Relaxed structures from a DFT study of the reaction BH3(g) → BH2* + H* (dissociative adsorption; BH2 goes to the C atom and H to the Si atom) at an atom of a step's edge and a top atom bonded to it (bare C and bare Si) on otherwise H-covered 4H-SiC(0001) with bilayer steps

They can include metastable forms and reference structures, such as a clean host or a free molecule. Learned potentials proposed many of the starting structures, and made any amorphous part.

A slab (BC80H65Si80), relaxed in r2SCAN+rVV10 with the first 96 atoms held:
226
Lattice="12.2996 0 0 0 21.3035 0 0 0 22.5" pbc="T T F"
H 0 1.775 6
H 3.075 1.775 6
H 6.15 1.775 6
H 9.225 1.775 6
H 1.537 4.438 6
H 4.612 4.438 6
H 7.687 4.438 6
H 10.762 4.438 6
H 0 7.101 6
H 3.075 7.101 6
H 6.15 7.101 6
H 9.225 7.101 6
H 1.537 9.764 6
H 4.612 9.764 6
H 7.687 9.764 6
H 10.762 9.764 6
H 0 12.427 6
H 3.075 12.427 6
H 6.15 12.427 6
H 9.225 12.427 6
H 1.537 15.09 6
H 4.612 15.09 6
H 7.687 15.09 6
H 10.762 15.09 6
H 0 17.753 6
H 3.075 17.753 6
H 6.15 17.753 6
H 9.225 17.753 6
H 1.537 20.416 6
H 4.612 20.416 6
H 7.687 20.416 6
H 10.762 20.416 6
C 0 1.775 7.08
C 3.075 1.775 7.08
C 6.15 1.775 7.08
C 9.225 1.775 7.08
C 1.537 4.438 7.08
C 4.612 4.438 7.08
C 7.687 4.438 7.08
C 10.762 4.438 7.08
C 0 7.101 7.08
C 3.075 7.101 7.08
C 6.15 7.101 7.08
C 9.225 7.101 7.08
C 1.537 9.764 7.08
C 4.612 9.764 7.08
C 7.687 9.764 7.08
C 10.762 9.764 7.08
C 0 12.427 7.08
C 3.075 12.427 7.08
C 6.15 12.427 7.08
C 9.225 12.427 7.08
C 1.537 15.09 7.08
C 4.612 15.09 7.08
C 7.687 15.09 7.08
C 10.762 15.09 7.08
C 0 17.753 7.08
C 3.075 17.753 7.08
C 6.15 17.753 7.08
C 9.225 17.753 7.08
C 1.537 20.416 7.08
C 4.612 20.416 7.08
C 7.687 20.416 7.08
C 10.762 20.416 7.08
Si 0 0 7.707
Si 3.075 0 7.707
Si 6.15 0 7.707
Si 9.225 0 7.707
Si 1.537 2.663 7.707
Si 4.612 2.663 7.707
Si 7.687 2.663 7.707
Si 10.762 2.663 7.707
Si 0 5.326 7.707
Si 3.075 5.326 7.707
Si 6.15 5.326 7.707
Si 9.225 5.326 7.707
Si 1.537 7.989 7.707
Si 4.612 7.989 7.707
Si 7.687 7.989 7.707
Si 10.762 7.989 7.707
Si 0 10.652 7.707
Si 3.075 10.652 7.707
Si 6.15 10.652 7.707
Si 9.225 10.652 7.707
Si 1.537 13.315 7.707
Si 4.612 13.315 7.707
Si 7.687 13.315 7.707
Si 10.762 13.315 7.707
Si 0 15.978 7.707
Si 3.075 15.978 7.707
Si 6.15 15.978 7.707
Si 9.225 15.978 7.707
Si 1.537 18.641 7.707
Si 4.612 18.641 7.707
Si 7.687 18.641 7.707
Si 10.762 18.641 7.707
C 0 0.008 9.546
C 3.075 0.007 9.546
C 6.15 0.007 9.546
C 9.225 0.008 9.546
C 4.612 2.648 9.577
C 1.537 2.651 9.579
C 7.687 2.651 9.579
C 10.762 2.651 9.579
C 0 5.299 9.603
C 3.075 5.296 9.604
C 6.15 5.296 9.604
C 9.224 5.299 9.603
C 1.539 7.97 9.609
C 4.612 7.968 9.578
C 7.686 7.97 9.609
C 10.762 7.969 9.606
C 0.002 10.642 9.622
C 9.223 10.642 9.622
C 3.066 10.65 9.596
C 6.159 10.65 9.596
C 1.537 13.322 9.593
C 4.612 13.319 9.598
C 7.688 13.322 9.593
C 10.762 13.319 9.596
C 0 15.995 9.599
C 3.075 15.995 9.6
C 6.15 15.995 9.6
C 9.225 15.995 9.6
C 1.537 18.677 9.649
C 4.612 18.677 9.649
C 7.687 18.677 9.649
C 10.762 18.678 9.649
Si 0 1.757 10.172
Si 3.075 1.756 10.172
Si 6.15 1.756 10.172
Si 9.225 1.757 10.172
Si 1.537 4.402 10.233
Si 4.612 4.398 10.227
Si 7.688 4.402 10.233
Si 10.762 4.402 10.23
Si 0 7.068 10.237
Si 3.084 7.069 10.221
Si 6.141 7.069 10.221
Si 9.224 7.068 10.236
Si 1.548 9.747 10.248
Si 7.677 9.747 10.248
Si 4.612 9.769 10.233
Si 0.003 12.433 10.209
Si 3.075 12.428 10.217
Si 6.15 12.428 10.217
Si 9.222 12.433 10.209
Si 1.538 15.1 10.213
Si 4.612 15.098 10.216
Si 7.687 15.1 10.213
Si 10.762 15.101 10.213
Si 0 17.771 10.244
Si 3.075 17.771 10.245
Si 6.15 17.77 10.245
Si 9.225 17.771 10.244
Si 10.762 9.743 10.254
Si 1.537 20.496 10.257
Si 4.612 20.496 10.257
Si 7.688 20.496 10.257
Si 10.762 20.497 10.257
H 0.002 12.467 11.702
H 3.053 12.469 11.703
H 6.171 12.469 11.703
H 9.223 12.467 11.702
H 1.536 15.094 11.703
H 4.612 15.098 11.705
H 7.688 15.094 11.703
H 10.762 15.092 11.704
H 0 17.737 11.736
H 3.074 17.737 11.736
H 6.15 17.737 11.736
H 9.225 17.737 11.736
C 0 1.589 12.048
C 3.074 1.588 12.048
C 6.15 1.588 12.048
C 9.225 1.589 12.048
C 4.612 9.691 12.027
C 1.537 4.297 12.121
C 4.612 4.289 12.111
C 7.687 4.297 12.121
C 10.762 4.296 12.118
C 0.001 6.995 12.126
C 3.076 6.994 12.133
C 6.149 6.994 12.133
C 9.224 6.995 12.126
C 10.762 9.634 12.134
C 1.562 9.632 12.169
C 7.663 9.631 12.169
Si 1.537 0.519 12.346
Si 4.612 0.519 12.346
Si 7.688 0.519 12.346
Si 10.762 0.52 12.347
Si 3.186 8.814 12.58
Si 6.039 8.814 12.579
H 1.581 10.658 12.559
H 7.643 10.658 12.559
H 10.762 10.651 12.552
Si 0 3.364 12.721
Si 3.074 3.362 12.719
Si 6.15 3.362 12.719
Si 9.225 3.364 12.721
Si 1.536 6.089 12.74
Si 4.612 6.072 12.73
Si 7.689 6.089 12.74
Si 10.762 6.086 12.737
Si 0.004 8.764 12.771
Si 9.221 8.764 12.77
H 1.537 21.203 13.698
H 4.612 21.203 13.698
H 7.688 21.203 13.698
H 10.762 21.204 13.698
H 3.08 3.353 14.209
H 6.145 3.353 14.209
H 9.227 3.352 14.211
H 12.298 3.352 14.211
H 1.538 6.099 14.232
H 4.613 6.061 14.219
H 7.687 6.099 14.232
H 10.762 6.094 14.229
H 3.55 8.617 14.235
H 5.673 8.612 14.235
H 9.234 8.756 14.261
H 12.29 8.756 14.261
B 4.614 8.989 14.926
H 4.616 10.176 14.996
H 4.611 8.272 15.881

A slab (BC80H65Si80), relaxed in r2SCAN+rVV10 with the first 96 atoms held:
226
Lattice="12.2996 0 0 0 21.3035 0 0 0 22.5" pbc="T T F"
H 0 1.775 6
H 3.075 1.775 6
H 6.15 1.775 6
H 9.225 1.775 6
H 1.537 4.438 6
H 4.612 4.438 6
H 7.687 4.438 6
H 10.762 4.438 6
H 0 7.101 6
H 3.075 7.101 6
H 6.15 7.101 6
H 9.225 7.101 6
H 1.537 9.764 6
H 4.612 9.764 6
H 7.687 9.764 6
H 10.762 9.764 6
H 0 12.427 6
H 3.075 12.427 6
H 6.15 12.427 6
H 9.225 12.427 6
H 1.537 15.09 6
H 4.612 15.09 6
H 7.687 15.09 6
H 10.762 15.09 6
H 0 17.753 6
H 3.075 17.753 6
H 6.15 17.753 6
H 9.225 17.753 6
H 1.537 20.416 6
H 4.612 20.416 6
H 7.687 20.416 6
H 10.762 20.416 6
C 0 1.775 7.08
C 3.075 1.775 7.08
C 6.15 1.775 7.08
C 9.225 1.775 7.08
C 1.537 4.438 7.08
C 4.612 4.438 7.08
C 7.687 4.438 7.08
C 10.762 4.438 7.08
C 0 7.101 7.08
C 3.075 7.101 7.08
C 6.15 7.101 7.08
C 9.225 7.101 7.08
C 1.537 9.764 7.08
C 4.612 9.764 7.08
C 7.687 9.764 7.08
C 10.762 9.764 7.08
C 0 12.427 7.08
C 3.075 12.427 7.08
C 6.15 12.427 7.08
C 9.225 12.427 7.08
C 1.537 15.09 7.08
C 4.612 15.09 7.08
C 7.687 15.09 7.08
C 10.762 15.09 7.08
C 0 17.753 7.08
C 3.075 17.753 7.08
C 6.15 17.753 7.08
C 9.225 17.753 7.08
C 1.537 20.416 7.08
C 4.612 20.416 7.08
C 7.687 20.416 7.08
C 10.762 20.416 7.08
Si 0 0 7.707
Si 3.075 0 7.707
Si 6.15 0 7.707
Si 9.225 0 7.707
Si 1.537 2.663 7.707
Si 4.612 2.663 7.707
Si 7.687 2.663 7.707
Si 10.762 2.663 7.707
Si 0 5.326 7.707
Si 3.075 5.326 7.707
Si 6.15 5.326 7.707
Si 9.225 5.326 7.707
Si 1.537 7.989 7.707
Si 4.612 7.989 7.707
Si 7.687 7.989 7.707
Si 10.762 7.989 7.707
Si 0 10.652 7.707
Si 3.075 10.652 7.707
Si 6.15 10.652 7.707
Si 9.225 10.652 7.707
Si 1.537 13.315 7.707
Si 4.612 13.315 7.707
Si 7.687 13.315 7.707
Si 10.762 13.315 7.707
Si 0 15.978 7.707
Si 3.075 15.978 7.707
Si 6.15 15.978 7.707
Si 9.225 15.978 7.707
Si 1.537 18.641 7.707
Si 4.612 18.641 7.707
Si 7.687 18.641 7.707
Si 10.762 18.641 7.707
C 0.001 0.007 9.546
C 3.077 0.01 9.548
C 6.149 0.01 9.547
C 9.226 0.005 9.546
C 7.689 2.646 9.576
C 10.763 2.649 9.578
C 1.538 2.651 9.579
C 4.613 2.656 9.59
C 0.002 5.298 9.602
C 3.075 5.3 9.606
C 6.153 5.29 9.597
C 9.227 5.296 9.599
C 1.537 7.97 9.602
C 4.613 7.971 9.587
C 7.694 7.97 9.599
C 10.766 7.969 9.601
C 3.072 10.646 9.606
C 6.15 10.645 9.612
C 9.219 10.642 9.62
C 12.292 10.646 9.604
C 1.536 13.321 9.592
C 4.612 13.319 9.597
C 7.686 13.322 9.592
C 10.76 13.321 9.595
C 0 15.995 9.599
C 3.075 15.995 9.6
C 6.149 15.996 9.599
C 9.224 15.996 9.6
C 1.538 18.678 9.65
C 7.687 18.678 9.65
C 10.763 18.677 9.649
C 4.612 18.679 9.65
Si 0.001 1.756 10.172
Si 3.073 1.759 10.176
Si 6.152 1.758 10.175
Si 9.228 1.754 10.171
Si 1.537 4.402 10.232
Si 4.612 4.41 10.23
Si 7.694 4.395 10.223
Si 10.765 4.4 10.228
Si 0.004 7.069 10.234
Si 3.078 7.079 10.227
Si 6.153 7.067 10.188
Si 9.233 7.068 10.226
Si 7.675 9.745 10.247
Si 10.76 9.746 10.247
Si 1.535 9.754 10.237
Si 0 12.43 10.204
Si 3.074 12.425 10.219
Si 6.149 12.428 10.22
Si 9.221 12.433 10.208
Si 1.537 15.098 10.213
Si 4.612 15.097 10.215
Si 7.686 15.099 10.213
Si 10.761 15.101 10.213
Si 0 17.771 10.244
Si 3.075 17.77 10.245
Si 6.15 17.77 10.245
Si 9.225 17.771 10.244
Si 4.609 9.764 10.296
Si 1.539 20.497 10.257
Si 4.613 20.497 10.257
Si 7.687 20.497 10.256
Si 10.764 20.494 10.256
H 3.057 12.475 11.705
H 6.17 12.478 11.706
H 9.22 12.466 11.701
H 12.295 12.462 11.696
H 1.536 15.094 11.703
H 4.612 15.099 11.705
H 7.688 15.094 11.703
H 10.762 15.094 11.704
H 0 17.738 11.736
H 3.075 17.738 11.736
H 6.15 17.738 11.736
H 9.225 17.739 11.736
C 0.001 1.586 12.048
C 9.229 1.584 12.047
C 3.078 1.596 12.052
C 6.151 1.594 12.052
C 1.536 4.293 12.12
C 7.697 4.283 12.105
C 10.766 4.293 12.116
C 0.004 6.994 12.122
C 3.063 7.005 12.132
C 6.182 6.973 12.083
C 9.236 6.99 12.107
C 1.521 9.649 12.098
C 4.595 9.643 12.115
C 10.749 9.632 12.124
C 4.617 4.318 12.164
C 7.66 9.61 12.168
Si 1.54 0.521 12.348
Si 4.614 0.522 12.349
Si 7.689 0.52 12.347
Si 10.765 0.513 12.346
H 10.752 10.647 12.546
H 1.525 10.664 12.52
Si 4.62 6.139 12.62
Si 6.048 8.773 12.559
H 7.625 10.632 12.568
Si -0.001 3.36 12.72
Si 3.063 3.366 12.734
Si 6.169 3.365 12.73
Si 9.233 3.357 12.716
Si 1.536 6.087 12.738
Si 7.719 6.07 12.711
Si 10.771 6.086 12.731
Si 0.004 8.778 12.747
Si 3.091 8.841 12.731
Si 9.224 8.755 12.763
H 1.542 21.206 13.7
H 4.614 21.209 13.702
H 7.687 21.205 13.7
H 10.764 21.198 13.698
H 3.059 3.347 14.224
H 12.298 3.349 14.21
H 6.182 3.351 14.22
H 9.224 3.352 14.206
H 1.539 6.085 14.23
H 7.748 6.065 14.193
H 10.759 6.095 14.222
H 4.713 6.351 14.238
H 0.005 8.777 14.237
H 2.998 8.818 14.211
H 5.648 8.273 14.297
H 9.238 8.737 14.253
B 5.239 7.314 15.058
H 6.168 6.753 15.541
H 4.299 7.648 15.702
